Relaxed structures: Pm-3n Nb3Au(100) on Fm-3m MgS(100)

5 cells of Nb3Au(100) on 10 of MgS(100), with [02-1] along [01-2]; the film is strained by −0.4% and −0.4% in the plane and +0.5% along its normal. The learned potential PET-MAD placed the film on the substrate, for up to three pairs of terminations. DFT then relaxed up to 6 Å on each side of the interface, with the rest of the substrate held and the rest of the film rigid, and the same atoms of each slab alone.

The interface (25 Au, 70 Mg, 75 Nb and 70 S atoms), relaxed in r2SCAN+rVV10:
240
Lattice="3.6629 10.9889 0 -10.9889 3.6629 0 0 0 43.2" pbc="T T F"
S -1.833 1.828 6.777
S -9.159 5.491 6.777
S -5.496 5.491 6.777
S -1.833 5.491 6.777
S 1.83 5.491 6.777
S -5.496 9.153 6.777
S -1.833 9.154 6.777
S 1.83 9.153 6.777
S -5.496 12.816 6.777
S -1.833 12.816 6.777
Mg -7.329 3.662 6.961
Mg -3.666 3.662 6.961
Mg -0.003 3.662 6.961
Mg -7.329 7.325 6.961
Mg -3.666 7.325 6.961
Mg -0.003 7.325 6.961
Mg -7.329 10.988 6.961
Mg -3.666 10.988 6.961
Mg -0.003 10.988 6.961
Mg 3.66 10.988 6.961
Mg -5.495 1.831 9.389
Mg -1.832 1.831 9.389
Mg -9.158 5.494 9.389
Mg -5.495 5.494 9.389
Mg -1.832 5.494 9.389
Mg 1.831 5.493 9.389
Mg -5.495 9.156 9.389
Mg -1.832 9.156 9.389
Mg 1.831 9.156 9.389
Mg -5.495 12.819 9.389
S -7.327 3.66 9.468
S -3.664 3.66 9.468
S -0.001 3.66 9.468
S -7.327 7.323 9.468
S -3.664 7.323 9.468
S -0.001 7.323 9.468
S -7.327 10.986 9.468
S -3.664 10.986 9.468
S -0.001 10.986 9.468
S 3.662 10.986 9.468
Mg 0 0 12.032
S -5.494 1.832 12.032
S -1.831 1.831 12.032
Mg -7.326 3.663 12.032
Mg -3.663 3.663 12.032
Mg 0 3.663 12.032
S -9.157 5.494 12.032
S -5.494 5.494 12.032
S -1.832 5.494 12.032
S 1.831 5.494 12.032
Mg -7.326 7.326 12.032
Mg -3.663 7.326 12.032
Mg 0 7.326 12.032
S -5.494 9.157 12.032
S -1.831 9.157 12.032
S 1.831 9.157 12.032
Mg -7.326 10.989 12.032
Mg -3.663 10.989 12.032
Mg 0 10.989 12.032
S -5.494 12.82 12.032
S 0 0 14.622
Mg -5.494 1.831 14.622
Mg -1.831 1.831 14.622
S -7.326 3.663 14.622
S -3.663 3.663 14.622
S 0 3.663 14.622
Mg -9.157 5.494 14.622
Mg -5.494 5.494 14.622
Mg -1.832 5.494 14.622
Mg 1.832 5.494 14.622
S -7.326 7.326 14.622
S -3.663 7.326 14.622
S 0 7.326 14.622
Mg -5.494 9.157 14.622
Mg -1.831 9.157 14.622
Mg 1.831 9.157 14.622
S -7.326 10.989 14.622
S -3.663 10.989 14.622
S 0 10.989 14.622
Mg -5.494 12.82 14.622
Mg 0 0 17.212
S -5.494 1.831 17.212
S -1.831 1.831 17.212
Mg -7.326 3.663 17.212
Mg -3.663 3.663 17.212
Mg 0 3.663 17.212
S -9.157 5.494 17.212
S -5.494 5.494 17.212
S -1.832 5.494 17.212
S 1.832 5.494 17.212
Mg -7.326 7.326 17.212
Mg -3.663 7.326 17.212
Mg 0 7.326 17.212
S -5.494 9.157 17.212
S -1.831 9.157 17.212
S 1.831 9.157 17.212
Mg -7.326 10.989 17.212
Mg -3.663 10.989 17.212
Mg 0 10.989 17.212
S -5.494 12.82 17.212
Mg -5.479 1.871 19.724
S -10.969 3.69 19.725
S -0.029 10.957 19.704
Mg -5.481 12.797 19.722
Mg -1.814 1.835 19.797
S -7.296 3.712 19.757
S -3.598 3.667 19.836
Mg -9.121 5.49 19.796
S -3.658 7.337 19.842
Mg -5.481 9.139 19.829
Mg -1.883 9.125 19.758
Mg 1.817 9.164 19.805
S -7.386 10.958 19.827
S -3.64 10.959 19.761
Mg -5.422 5.502 19.87
Mg -1.857 5.518 19.92
Mg 1.813 5.498 19.859
S -7.344 7.315 19.945
S 0.049 3.66 19.953
S -0.037 7.342 19.958
Mg -0.016 11.073 22.129
S -5.423 1.84 22.214
S -5.479 12.812 22.154
Mg -7.226 14.528 22.195
Mg -7.267 3.487 22.288
Mg -3.702 11.153 22.315
S -1.757 1.68 22.385
S -5.493 9.23 22.413
S 1.774 9.298 22.397
Mg -7.358 11.136 22.428
S -5.456 5.406 22.51
Mg -3.557 3.511 22.619
Mg 0.059 3.492 22.595
S -1.792 5.509 22.622
Mg -7.331 7.297 22.588
Mg 0.001 7.513 22.641
S -9.072 5.261 22.747
S 1.788 5.523 22.722
S -1.855 9.476 22.848
Mg -3.848 7.411 23.237
Nb 1.842 11.051 24.611
Au -6.017 2.091 24.823
Nb -5.604 9.932 24.864
Nb -7.628 4.725 25.046
Nb -5.041 4.921 25.03
Nb 0.162 5.495 24.968
Au -7.32 12.375 25.009
Au -0.856 2.811 25.122
Nb -2.449 5.208 25.093
Au -1.401 7.897 25.104
Nb -8.241 9.601 25.11
Nb -0.515 10.716 25.106
Nb -10.179 4.19 25.178
Au -6.631 7.319 25.18
Nb -3.168 10.148 25.156
Nb -3.452 2.487 26.162
Nb 1.121 8.258 26.212
Nb -4.754 12.751 26.158
Nb -9.235 6.877 26.261
Nb -4.056 7.556 26.276
Nb -6.094 3.371 27.424
Au 0.753 10.897 27.528
Nb -7.156 11.093 27.55
Nb -2.069 11.817 27.468
Nb -7.573 13.632 27.53
Nb -0.601 1.519 27.589
Nb -0.982 4.132 27.598
Au -8.821 4.282 27.609
Au -3.731 5.003 27.603
Au 1.402 5.774 27.585
Nb -1.347 6.65 27.564
Nb -1.662 9.281 27.595
Au -4.48 10.143 27.594
Nb -6.444 5.917 27.655
Nb -6.839 8.551 27.662
Nb -3.356 2.452 28.849
Nb 1.053 8.32 28.849
Nb -4.802 12.729 28.845
Nb -9.216 6.859 28.862
Nb -4.061 7.579 28.899
Au -5.91 2.102 30.161
Au -0.782 2.834 30.161
Nb -10.118 4.117 30.164
Nb -7.558 4.482 30.162
Nb -4.99 4.85 30.164
Nb -2.43 5.215 30.162
Nb 0.138 5.582 30.164
Au -6.643 7.23 30.161
Au -1.515 7.963 30.161
Nb -8.291 9.61 30.162
Nb -5.723 9.978 30.164
Nb -3.163 10.343 30.162
Nb -0.595 10.711 30.164
Nb 1.965 11.075 30.162
Au -7.376 12.358 30.161
Nb -3.348 2.47 31.471
Nb -9.209 6.865 31.471
Nb -4.081 7.598 31.471
Nb 1.047 8.33 31.471
Nb -4.813 12.726 31.471
Au -8.839 4.299 32.739
Au -3.711 5.031 32.739
Au 1.417 5.764 32.739
Au -4.444 10.16 32.739
Au 0.684 10.892 32.739
Nb -0.6 1.557 32.799
Nb -6.093 3.383 32.803
Nb -0.965 4.115 32.803
Nb -6.461 5.952 32.799
Nb -1.333 6.685 32.799
Nb -6.826 8.511 32.803
Nb -1.698 9.244 32.803
Nb -7.194 11.08 32.799
Nb -2.065 11.813 32.799
Nb -7.559 13.639 32.803
Nb -3.345 2.466 34.091
Nb -9.205 6.862 34.091
Nb -4.077 7.595 34.091
Nb 1.051 8.327 34.091
Nb -4.81 12.723 34.091
Nb -10.085 4.118 35.297
Nb -7.592 4.476 35.294
Nb -4.957 4.851 35.297
Nb -2.464 5.208 35.294
Nb 0.171 5.583 35.297
Nb -8.324 9.604 35.294
Nb -5.69 9.979 35.297
Nb -3.196 10.336 35.294
Nb -0.562 10.711 35.297
Nb 1.932 11.069 35.294
Au -5.91 2.098 35.48
Au -0.782 2.83 35.48
Au -6.643 7.226 35.48
Au -1.515 7.958 35.48
Au -7.376 12.354 35.48
Nb -3.35 2.46 36.516
Nb -9.211 6.856 36.516
Nb -4.083 7.588 36.516
Nb 1.045 8.321 36.516
Nb -4.815 12.716 36.516

The strained slab of Pm-3n Nb3Au(100) alone (25 Au and 75 Nb atoms), relaxed in r2SCAN+rVV10:
100
Lattice="3.6629 10.9889 0 -10.9889 3.6629 0 0 0 25.6" pbc="T T F"
Au -5.856 2.084 7.024
Au -0.728 2.816 7.024
Au -6.589 7.212 7.024
Au -1.461 7.945 7.024
Au -7.322 12.34 7.024
Nb -10.063 4.093 7.177
Nb -7.512 4.47 7.177
Nb -4.935 4.826 7.177
Nb -2.384 5.203 7.177
Nb 0.193 5.558 7.177
Nb -8.245 9.598 7.177
Nb -5.667 9.954 7.177
Nb -3.116 10.331 7.177
Nb -0.539 10.686 7.177
Nb 2.012 11.064 7.177
Nb -3.292 2.452 8.243
Nb -9.153 6.848 8.243
Nb -4.025 7.581 8.243
Nb 1.103 8.313 8.243
Nb -4.758 12.709 8.243
Nb -0.533 1.518 9.599
Nb -6.054 3.385 9.598
Nb -0.925 4.117 9.598
Nb -6.394 5.914 9.599
Nb -1.266 6.647 9.599
Nb -6.786 8.513 9.598
Nb -1.658 9.245 9.598
Nb -7.126 11.042 9.599
Nb -1.998 11.775 9.599
Nb -7.519 13.641 9.598
Au -8.788 4.284 9.679
Au -3.66 5.016 9.679
Au 1.468 5.749 9.679
Au -4.393 10.144 9.679
Au 0.735 10.877 9.679
Nb -3.295 2.452 10.915
Nb -9.156 6.848 10.915
Nb -4.028 7.58 10.915
Nb 1.1 8.313 10.915
Nb -4.76 12.708 10.915
Au -5.859 2.086 12.207
Au -0.731 2.819 12.207
Nb -10.067 4.102 12.211
Nb -7.507 4.466 12.209
Nb -4.939 4.834 12.211
Nb -2.379 5.199 12.209
Nb 0.189 5.567 12.211
Au -6.592 7.215 12.207
Au -1.464 7.947 12.207
Nb -8.24 9.595 12.209
Nb -5.671 9.963 12.211
Nb -3.112 10.327 12.209
Nb -0.543 10.695 12.211
Nb 2.016 11.06 12.209
Au -7.324 12.343 12.207
Nb -3.297 2.454 13.518
Nb -9.158 6.849 13.518
Nb -4.03 7.582 13.518
Nb 1.099 8.315 13.518
Nb -4.762 12.71 13.518
Nb -0.549 1.541 14.846
Nb -6.042 3.367 14.85
Nb -0.914 4.1 14.85
Au -8.788 4.283 14.785
Au -3.66 5.016 14.785
Au 1.468 5.748 14.785
Nb -6.41 5.937 14.846
Nb -1.282 6.669 14.846
Nb -6.775 8.495 14.85
Nb -1.647 9.228 14.85
Au -4.393 10.144 14.785
Au 0.735 10.877 14.785
Nb -7.142 11.065 14.846
Nb -2.014 11.797 14.846
Nb -7.507 13.624 14.85
Nb -3.293 2.451 16.138
Nb -9.154 6.846 16.138
Nb -4.026 7.579 16.138
Nb 1.102 8.312 16.138
Nb -4.758 12.707 16.138
Nb -10.034 4.103 17.343
Nb -7.541 4.46 17.34
Nb -4.906 4.835 17.343
Nb -2.413 5.193 17.34
Nb 0.222 5.568 17.343
Nb -8.273 9.588 17.34
Nb -5.639 9.963 17.343
Nb -3.145 10.321 17.34
Nb -0.511 10.696 17.343
Nb 1.983 11.053 17.34
Au -5.859 2.082 17.526
Au -0.731 2.815 17.526
Au -6.592 7.21 17.526
Au -1.464 7.943 17.526
Au -7.325 12.338 17.526
Nb -3.299 2.445 18.562
Nb -9.16 6.84 18.562
Nb -4.032 7.573 18.562
Nb 1.097 8.305 18.562
Nb -4.764 12.701 18.562

The interface (25 Au, 70 Mg, 75 Nb and 70 S atoms), relaxed in r2SCAN+rVV10:
240
Lattice="3.6629 10.9889 0 -10.9889 3.6629 0 0 0 43.2" pbc="T T F"
S -1.833 1.828 6.949
S -9.159 5.491 6.949
S -5.496 5.491 6.949
S -1.833 5.491 6.949
S 1.83 5.491 6.949
S -5.496 9.153 6.949
S -1.833 9.154 6.949
S 1.83 9.153 6.949
S -5.496 12.816 6.949
S -1.833 12.816 6.949
Mg -7.329 3.662 7.133
Mg -3.666 3.662 7.133
Mg -0.003 3.662 7.133
Mg -7.329 7.325 7.133
Mg -3.666 7.325 7.133
Mg -0.003 7.325 7.133
Mg -7.329 10.988 7.133
Mg -3.666 10.988 7.133
Mg -0.003 10.988 7.133
Mg 3.66 10.988 7.133
Mg -5.495 1.831 9.56
Mg -1.832 1.831 9.56
S -7.327 3.66 9.64
S -3.664 3.66 9.64
S -0.001 3.66 9.64
Mg -9.158 5.494 9.56
Mg -5.495 5.494 9.56
Mg -1.832 5.494 9.56
Mg 1.831 5.493 9.56
S -7.327 7.323 9.64
S -3.664 7.323 9.64
S -0.001 7.323 9.64
Mg -5.495 9.156 9.56
Mg -1.832 9.156 9.56
Mg 1.831 9.156 9.56
S -7.327 10.986 9.64
S -3.664 10.986 9.64
S -0.001 10.986 9.64
S 3.662 10.986 9.64
Mg -5.495 12.819 9.56
Mg 0 0 12.204
S -5.494 1.832 12.204
S -1.831 1.831 12.204
Mg -7.326 3.663 12.204
Mg -3.663 3.663 12.204
Mg 0 3.663 12.204
S -9.157 5.494 12.204
S -5.494 5.494 12.204
S -1.832 5.494 12.204
S 1.831 5.494 12.204
Mg -7.326 7.326 12.204
Mg -3.663 7.326 12.204
Mg 0 7.326 12.204
S -5.494 9.157 12.204
S -1.831 9.157 12.204
S 1.831 9.157 12.204
Mg -7.326 10.989 12.204
Mg -3.663 10.989 12.204
Mg 0 10.989 12.204
S -5.494 12.82 12.204
S 0 0 14.794
Mg -5.494 1.831 14.794
Mg -1.831 1.831 14.794
S -7.326 3.663 14.794
S -3.663 3.663 14.794
S 0 3.663 14.794
Mg -9.157 5.494 14.794
Mg -5.494 5.494 14.794
Mg -1.832 5.494 14.794
Mg 1.832 5.494 14.794
S -7.326 7.326 14.794
S -3.663 7.326 14.794
S 0 7.326 14.794
Mg -5.494 9.157 14.794
Mg -1.831 9.157 14.794
Mg 1.831 9.157 14.794
S -7.326 10.989 14.794
S -3.663 10.989 14.794
S 0 10.989 14.794
Mg -5.494 12.82 14.794
Mg 0 0 17.384
S -5.494 1.831 17.384
S -1.831 1.831 17.384
Mg -7.326 3.663 17.384
Mg -3.663 3.663 17.384
Mg 0 3.663 17.384
S -9.157 5.494 17.384
S -5.494 5.494 17.384
S -1.832 5.494 17.384
S 1.832 5.494 17.384
Mg -7.326 7.326 17.384
Mg -3.663 7.326 17.384
Mg 0 7.326 17.384
S -5.494 9.157 17.384
S -1.831 9.157 17.384
S 1.831 9.157 17.384
Mg -7.326 10.989 17.384
Mg -3.663 10.989 17.384
Mg 0 10.989 17.384
S -5.494 12.82 17.384
S -0.043 0.035 19.912
Mg -1.84 5.524 19.911
Mg -9.151 9.126 19.912
S 0.046 10.958 19.914
Mg -1.812 1.881 19.971
S -7.282 3.657 19.961
S -3.602 3.666 20.04
Mg -9.094 5.514 20.005
Mg -5.505 5.547 19.955
S -3.638 7.294 19.95
S -7.353 7.358 19.954
Mg -5.486 9.102 19.956
Mg -1.891 9.136 19.992
Mg 1.813 9.107 19.98
S -7.385 10.984 20.036
S -3.71 10.994 19.953
Mg -1.842 12.788 19.979
Mg -5.484 12.857 19.982
S -0.013 3.72 20.196
S 0.011 7.266 20.187
Mg 0.136 10.998 22.365
Mg 3.529 10.981 22.354
S -9.041 5.429 22.526
S -5.44 5.473 22.47
S -5.556 9.179 22.474
S -1.944 9.223 22.504
S -1.759 12.687 22.505
S -5.572 12.946 22.515
Mg -7.223 3.535 22.639
Mg -3.649 3.497 22.621
Mg -7.348 11.133 22.623
Mg -3.751 11.121 22.585
S -1.849 1.772 22.811
S 1.856 9.215 22.793
Mg 0.111 3.292 22.977
Mg -0.096 7.711 22.956
Mg -7.189 7.17 23.32
Mg -3.787 7.52 23.338
S -2.198 5.39 23.598
S -8.848 9.25 23.57
Nb -9.483 3.956 24.662
Nb -1.53 10.663 24.668
Nb -0.03 5.518 24.797
Nb -5.548 9.958 24.849
Nb -5.35 4.783 24.854
Nb -1.964 1.227 25.659
Au 0.399 2.919 25.783
Au -0.416 8.098 25.785
Nb 1.943 9.816 25.755
Au -5.508 7.364 25.872
Nb -8.569 10.838 25.946
Au -4.718 2.201 25.953
Nb -2.407 3.831 25.988
Nb -2.774 6.346 26.011
Nb -8.255 8.355 25.995
Au -6.29 12.5 25.968
Nb -7.436 3.212 26.063
Nb -3.558 11.561 26.084
Nb -7.847 5.772 26.177
Nb -3.145 8.944 26.176
Nb -10.335 4.079 27.19
Nb -0.668 10.633 27.185
Nb -5.079 4.816 27.348
Nb -0.004 5.516 27.28
Nb -5.938 9.896 27.34
Nb -0.923 2.766 28.432
Nb 0.912 8.284 28.422
Nb -6.044 2.027 28.548
Nb -9.378 6.821 28.516
Nb -4.182 7.526 28.546
Nb -1.622 7.886 28.52
Au 1.823 11.031 28.525
Nb -4.96 12.672 28.535
Nb -3.458 2.383 28.564
Au -7.713 4.413 28.619
Au -2.543 5.138 28.61
Nb -6.821 7.186 28.554
Au -8.462 9.573 28.61
Au -3.293 10.295 28.615
Nb -7.548 12.336 28.572
Nb -10.259 4.056 29.876
Nb -5.133 4.79 29.899
Nb -0.01 5.525 29.903
Nb -5.866 9.918 29.897
Nb -0.742 10.643 29.876
Nb -2.019 1.308 31.158
Au -4.768 2.226 31.161
Au 0.36 2.959 31.161
Nb -7.519 3.145 31.159
Nb -2.391 3.877 31.159
Nb -7.88 5.704 31.158
Nb -2.752 6.436 31.158
Nb 2.376 7.169 31.158
Au -5.5 7.355 31.161
Au -0.372 8.087 31.161
Nb -8.252 8.273 31.159
Nb -3.123 9.005 31.159
Nb 2.005 9.738 31.159
Nb -3.485 11.565 31.158
Au -6.233 12.483 31.161
Nb -10.258 4.059 32.509
Nb -5.13 4.791 32.509
Nb -0.002 5.524 32.509
Nb -5.862 9.92 32.509
Nb -0.734 10.652 32.509
Au -7.691 4.419 33.699
Au -2.563 5.152 33.699
Au -8.424 9.547 33.699
Au -3.296 10.28 33.699
Au 1.832 11.012 33.699
Nb -6.047 2.039 33.768
Nb -3.48 2.405 33.772
Nb -0.919 2.772 33.768
Nb -9.341 6.801 33.772
Nb -6.78 7.168 33.768
Nb -4.213 7.533 33.772
Nb -1.652 7.9 33.768
Nb 0.915 8.266 33.772
Nb -7.512 12.296 33.768
Nb -4.946 12.661 33.772
Nb -10.255 4.059 35.18
Nb -5.127 4.791 35.18
Nb 0.001 5.524 35.18
Nb -5.859 9.919 35.18
Nb -0.731 10.652 35.18
Nb -2.013 1.253 36.21
Nb -7.525 3.199 36.208
Nb -2.397 3.932 36.208
Nb -7.874 5.648 36.21
Nb -2.746 6.381 36.21
Nb -8.257 8.327 36.208
Nb -3.129 9.06 36.208
Nb 1.999 9.793 36.208
Nb -8.606 10.776 36.21
Nb -3.478 11.509 36.21
Au -4.766 2.222 36.333
Au 0.363 2.955 36.333
Au -5.498 7.35 36.333
Au -0.37 8.083 36.333
Au -6.231 12.479 36.333

The strained slab of Pm-3n Nb3Au(100) alone (25 Au and 75 Nb atoms), relaxed in r2SCAN+rVV10:
100
Lattice="3.6629 10.9889 0 -10.9889 3.6629 0 0 0 25.6" pbc="T T F"
Nb -10.258 4.063 7.007
Nb -5.132 4.795 7.008
Nb -0.003 5.528 7.007
Nb -5.863 9.923 7.008
Nb -0.737 10.655 7.008
Au -4.765 2.231 7.971
Au 0.363 2.964 7.971
Au -5.497 7.359 7.971
Au -0.369 8.092 7.971
Au -6.23 12.488 7.971
Nb -2.007 1.259 8.252
Nb -7.521 3.203 8.252
Nb -2.394 3.935 8.253
Nb -7.869 5.655 8.252
Nb -2.74 6.387 8.251
Nb -8.255 8.331 8.252
Nb -3.126 9.063 8.253
Nb 2.002 9.796 8.252
Nb -8.601 10.784 8.253
Nb -3.474 11.516 8.252
Nb -10.259 4.063 9.465
Nb -5.131 4.795 9.465
Nb -0.003 5.528 9.465
Nb -5.864 9.923 9.465
Nb -0.736 10.656 9.465
Nb -6.056 2.047 10.715
Nb -3.474 2.415 10.714
Nb -0.928 2.78 10.715
Nb -9.335 6.81 10.714
Nb -6.788 7.175 10.715
Nb -4.207 7.543 10.715
Nb -1.66 7.908 10.714
Nb 0.922 8.276 10.714
Nb -7.521 12.303 10.715
Nb -4.939 12.671 10.714
Au -7.695 4.429 10.834
Au -2.567 5.162 10.834
Au -8.428 9.557 10.834
Au -3.3 10.29 10.834
Au 1.828 11.022 10.834
Nb -10.26 4.062 12.126
Nb -5.132 4.795 12.126
Nb -0.004 5.528 12.127
Nb -5.864 9.923 12.126
Nb -0.736 10.656 12.126
Nb -2.016 1.313 13.371
Au -4.764 2.231 13.374
Au 0.364 2.964 13.374
Nb -7.516 3.15 13.372
Nb -2.388 3.882 13.372
Nb -7.877 5.709 13.371
Nb -2.749 6.441 13.371
Nb 2.379 7.174 13.371
Au -5.497 7.36 13.374
Au -0.369 8.092 13.374
Nb -8.248 8.278 13.372
Nb -3.12 9.011 13.372
Nb 2.008 9.743 13.372
Nb -3.481 11.57 13.371
Au -6.23 12.488 13.374
Nb -10.255 4.064 14.721
Nb -5.127 4.796 14.721
Nb 0.002 5.529 14.721
Nb -5.859 9.925 14.721
Nb -0.731 10.657 14.721
Au -7.688 4.424 15.912
Au -2.56 5.157 15.912
Au -8.421 9.552 15.912
Au -3.293 10.285 15.912
Au 1.836 11.017 15.912
Nb -6.044 2.044 15.981
Nb -3.477 2.41 15.984
Nb -0.916 2.777 15.981
Nb -9.338 6.806 15.984
Nb -6.776 7.173 15.981
Nb -4.21 7.538 15.984
Nb -1.648 7.905 15.981
Nb 0.918 8.271 15.984
Nb -7.509 12.301 15.981
Nb -4.942 12.666 15.984
Nb -10.252 4.064 17.392
Nb -5.124 4.796 17.392
Nb 0.004 5.529 17.392
Nb -5.856 9.924 17.392
Nb -0.728 10.657 17.392
Nb -2.01 1.258 18.423
Nb -7.521 3.204 18.42
Nb -2.393 3.937 18.42
Nb -7.87 5.653 18.423
Nb -2.742 6.386 18.423
Nb -8.254 8.332 18.42
Nb -3.126 9.065 18.42
Nb 2.002 9.797 18.42
Nb -8.603 10.781 18.423
Nb -3.475 11.514 18.423
Au -4.762 2.227 18.545
Au 0.366 2.96 18.545
Au -5.495 7.355 18.545
Au -0.367 8.088 18.545
Au -6.227 12.484 18.545
